Relaxed surfaces of HfSnPt (F-43m)

Miller indices refer to the conventional cell with roughly a = 6.3 Å. A slab's termination, or an adsorbate's site, needn't be the most stable one. Unless it was free, the lattice is the bulk crystal's, which may come from another functional.

A (110) slab (4 Hf, 4 Pt and 4 Sn atoms), relaxed in r2SCAN+rVV10:
12
Lattice="4.471 0 0 0 6.3229 0 0 0 21.7065" pbc="T T F"
Sn 0 3.286 7.233
Hf 0 0.009 7.609
Pt 2.235 1.545 7.636
Hf 2.235 3.126 9.676
Pt 0 4.737 9.745
Sn 2.235 6.266 9.78
Sn 0 3.105 11.927
Pt 2.235 1.576 11.962
Hf 0 6.287 12.03
Hf 2.235 3.171 14.098
Pt 0 4.706 14.071
Sn 2.235 0.124 14.473

A (110) slab with CO added as an adsorbate (1 C, 8 Hf, 1 O, 8 Pt and 8 Sn atoms), relaxed in r2SCAN+rVV10 with the first 12 atoms held:
26
Lattice="4.471 6.3229 0 -4.471 6.3229 0 0 0 21.7065" pbc="T T F"
Sn 0 3.286 5.983
Sn 0 9.609 5.983
Hf 0 0.009 6.359
Hf 0 6.332 6.359
Pt -2.235 7.868 6.386
Pt 2.235 7.868 6.386
Hf -2.235 9.449 8.426
Hf 2.235 9.449 8.426
Pt 0 4.737 8.495
Sn -2.235 6.266 8.53
Sn 2.235 6.266 8.53
Pt 0 11.06 8.495
Sn 0.007 3.11 10.647
Hf 0.009 6.326 10.744
Pt -2.259 7.889 10.728
Pt 2.25 7.901 10.706
Sn -0.017 9.426 10.704
Hf -0.002 12.593 10.793
Pt 0.005 4.751 12.782
Hf 2.26 9.425 12.912
Pt -0.035 10.988 12.856
Hf -2.274 9.397 12.962
Sn -2.264 6.333 13.142
Sn 2.245 6.364 13.118
C -0.355 2.955 14.039
O 0.719 2.714 14.585

A (110) slab with CO added as an adsorbate (1 C, 8 Hf, 1 O, 8 Pt and 8 Sn atoms), relaxed in r2SCAN+rVV10 with the first 12 atoms held:
26
Lattice="4.471 6.3229 0 -4.471 6.3229 0 0 0 21.7065" pbc="T T F"
Sn 0 3.286 5.983
Sn 0 9.609 5.983
Hf 0 0.009 6.359
Hf 0 6.332 6.359
Pt -2.235 7.868 6.386
Pt 2.235 7.868 6.386
Hf -2.235 9.449 8.426
Hf 2.235 9.449 8.426
Pt 0 4.737 8.495
Sn -2.235 6.266 8.53
Sn 2.235 6.266 8.53
Pt 0 11.06 8.495
Sn 0.01 3.139 10.697
Pt -2.242 7.889 10.715
Pt 2.239 7.895 10.713
Sn -0.009 9.415 10.661
Hf -0.001 6.275 10.789
Hf -0.006 12.61 10.77
Hf 2.192 9.446 12.845
Pt -0.013 10.996 12.82
Hf -2.149 9.363 12.947
Pt -0.024 4.636 12.964
Sn -2.225 6.352 13.121
Sn 2.257 6.429 13.175
C 0.577 3.749 14.542
O 1.441 3.122 15.091

A (110) slab with CO added as an adsorbate (1 C, 8 Hf, 1 O, 8 Pt and 8 Sn atoms), relaxed in r2SCAN+rVV10 with the first 12 atoms held:
26
Lattice="4.471 6.3229 0 -4.471 6.3229 0 0 0 21.7065" pbc="T T F"
Sn 0 3.286 5.983
Sn 0 9.609 5.983
Hf 0 0.009 6.359
Hf 0 6.332 6.359
Pt -2.235 7.868 6.386
Pt 2.235 7.868 6.386
Hf -2.235 9.449 8.426
Hf 2.235 9.449 8.426
Pt 0 4.737 8.495
Sn -2.235 6.266 8.53
Sn 2.235 6.266 8.53
Pt 0 11.06 8.495
Sn 0 3.146 10.701
Pt -2.238 7.892 10.712
Pt 2.238 7.892 10.712
Sn 0 9.415 10.666
Hf 0 6.266 10.802
Hf 0 12.608 10.769
Pt 0 11.012 12.817
Hf -2.203 9.442 12.853
Hf 2.203 9.442 12.853
Pt 0 4.609 13.026
Sn -2.255 6.425 13.176
Sn 2.256 6.425 13.176
C 0.004 4.198 14.889
O 0.009 4.067 16.033
